Relaxed structures: P63/mmc LaSeF(10-10) on Fm-3m AgBr(100)

1 cell of LaSeF(10-10) on 2 of AgBr(100), with [1-210] along [011]; the film is strained by −0.9% and −3.5% in the plane and +2.3% along its normal. The learned potential PET-MAD placed the film on the substrate, for up to three pairs of terminations. DFT then relaxed up to 6 Å on each side of the interface, with the rest of the substrate held and the rest of the film rigid, and the same atoms of each slab alone.

The interface (16 Ag, 16 Br, 10 F, 10 La and 10 Se atoms), relaxed in r2SCAN+rVV10:
62
Lattice="4.0586 0 0 0 8.1172 0 0 0 56" pbc="T T F"
Br 4.055 0.018 7.369
Br 4.055 4.076 7.369
Ag 2.028 2.046 7.668
Ag 2.028 6.104 7.668
Ag 0.006 0.01 10.228
Ag 0.006 4.068 10.228
Br 2.035 2.041 10.442
Br 2.035 6.1 10.442
Br 0 0 13.26
Ag 2.029 2.029 13.26
Br 0 4.059 13.26
Ag 2.029 6.088 13.26
Ag 0 0 16.13
Br 2.029 2.029 16.13
Ag 0 4.059 16.13
Br 2.029 6.088 16.13
Br 0 0 19
Ag 2.029 2.029 19
Br 0 4.059 19
Ag 2.029 6.088 19
Ag 0 0 21.87
Br 2.029 2.029 21.87
Ag 0 4.059 21.87
Br 2.029 6.088 21.87
Br 3.776 4.051 24.666
Br 0.129 8.104 24.751
Ag 2.08 1.867 24.881
Ag 2.078 6.226 24.875
Ag 1.4 4.05 26.682
Br 2.325 1.768 27.825
Br 2.323 6.322 27.851
F 0.301 4.034 28.921
Ag 0.409 8.078 29.254
La 2.345 4.02 30.062
Se 0.307 1.893 31.282
Se 0.307 6.126 31.31
F 2.339 4.004 32.53
La 2.337 8.075 32.558
La 0.309 4.015 33.805
F 0.308 8.081 33.823
Se 2.338 1.996 35.033
Se 2.338 6.038 35.031
La 0.309 8.076 36.243
F 0.309 4.016 36.295
F 2.338 8.076 37.505
La 2.338 4.017 37.558
Se 0.309 1.988 38.761
Se 0.31 6.046 38.765
F 2.338 4.016 40.019
La 2.338 8.076 39.968
F 0.309 8.076 41.23
La 0.308 4.017 41.282
Se 2.335 1.988 42.481
Se 2.337 6.042 42.484
F 0.306 4.018 43.724
La 0.31 8.076 43.694
La 2.333 4.015 45.008
F 2.34 8.073 44.955
Se 0.306 2.022 46.206
Se 0.307 6.008 46.208
La 2.336 8.074 47.354
F 0.308 8.074 48.628

The strained slab of P63/mmc LaSeF(10-10) alone (10 F, 10 La and 10 Se atoms), relaxed in r2SCAN+rVV10:
30
Lattice="4.0586 0 0 0 8.1172 0 0 0 33.6" pbc="T T F"
F 0.312 4.022 6.934
La 2.341 4.021 8.207
Se 0.311 1.946 9.328
Se 0.311 6.096 9.329
F 2.341 4.022 10.597
La 2.34 8.08 10.575
F 0.311 8.078 11.834
La 0.311 4.021 11.861
Se 2.34 1.992 13.067
Se 2.34 6.051 13.067
F 0.311 4.02 14.332
La 0.311 8.081 14.28
F 2.34 8.081 15.542
La 2.34 4.022 15.594
Se 0.311 1.993 16.797
Se 0.312 6.051 16.801
La 2.34 8.081 18.004
F 2.34 4.02 18.056
La 0.311 4.022 19.318
F 0.311 8.081 19.266
Se 2.337 1.992 20.517
Se 2.339 6.047 20.52
La 0.313 8.081 21.73
F 0.309 4.023 21.76
La 2.335 4.019 23.045
F 2.342 8.078 22.991
Se 0.309 2.026 24.243
Se 0.31 6.012 24.244
La 2.338 8.079 25.39
F 0.311 8.078 26.664
